Relaxed crystal structures

Tl2PdCl3F (Amm2), relaxed in r2SCAN+rVV10:
{"group": "Amm2", "cell": {"a": 3.97, "b": 8.836, "c": 10.378}, "sites": [["Tl", "4d", 0, 0.2152, 0], ["Pd", "2b", 0.5, 0, 0.2525], ["Cl", "2b", 0.5, 0, 0.4713], ["Cl", "4e", 0.5, 0.2616, 0.2486], ["F", "2b", 0.5, 0, 0.0583]]}

Tl2ZrCl6 (Fm-3m), relaxed in r2SCAN+rVV10:
{"group": "Fm-3m", "cell": {"a": 9.92}, "sites": [["Tl", "8c", 0.25, 0.25, 0.25], ["Zr", "4a", 0, 0, 0], ["Cl", "24e", 0.2483, 0, 0]]}

TlGaCl4 (I-42m), relaxed in r2SCAN+rVV10:
{"group": "I-42m", "cell": {"a": 6.698, "c": 8.17}, "sites": [["Tl", "2a", 0, 0, 0], ["Ga", "2b", 0, 0, 0.5], ["Cl", "8i", 0.1863, 0.1863, 0.3422]]}

TlInCl4 (I-42m), relaxed in r2SCAN+rVV10:
{"group": "I-42m", "cell": {"a": 6.846, "c": 8.227}, "sites": [["Tl", "2a", 0, 0, 0], ["In", "2b", 0, 0, 0.5], ["Cl", "8i", 0.1981, 0.1981, 0.3293]]}

CsTlSnCl6 (F-43m), relaxed in r2SCAN+rVV10:
{"group": "F-43m", "cell": {"a": 10.075}, "sites": [["Cs", "4c", 0.25, 0.25, 0.25], ["Tl", "4d", 0.75, 0.75, 0.75], ["Sn", "4a", 0, 0, 0], ["Cl", "24f", 0.2428, 0, 0]]}

Tl2SnCl4F2 (C2/m), relaxed in r2SCAN+rVV10:
{"group": "I2/m", "cell": {"a": 6.996, "b": 6.948, "c": 8.942, "beta": 88.97}, "sites": [["Sn", "2a", 0, 0, 0], ["Tl", "4i", 0.4527, 0, 0.2513], ["F", "4i", 0.0509, 0, 0.2166], ["Cl", "8j", 0.2446, 0.2477, -0.0321]]}

LiTl2InCl6 (Fm-3m), relaxed in r2SCAN+rVV10:
{"group": "Fm-3m", "cell": {"a": 9.985}, "sites": [["Tl", "8c", 0.25, 0.25, 0.25], ["In", "4a", 0, 0, 0], ["Li", "4b", 0.5, 0.5, 0.5], ["Cl", "24e", 0.2504, 0, 0]]}

LiTl2InCl6 (I4/m), relaxed in r2SCAN+rVV10:
{"group": "I4/m", "cell": {"a": 6.956, "c": 10.283}, "sites": [["Li", "2a", 0, 0, 0], ["Tl", "4d", 0, 0.5, 0.25], ["In", "2b", 0, 0, 0.5], ["Cl", "4e", 0, 0, 0.2545], ["Cl", "8h", 0.2036, 0.2947, 0]]}
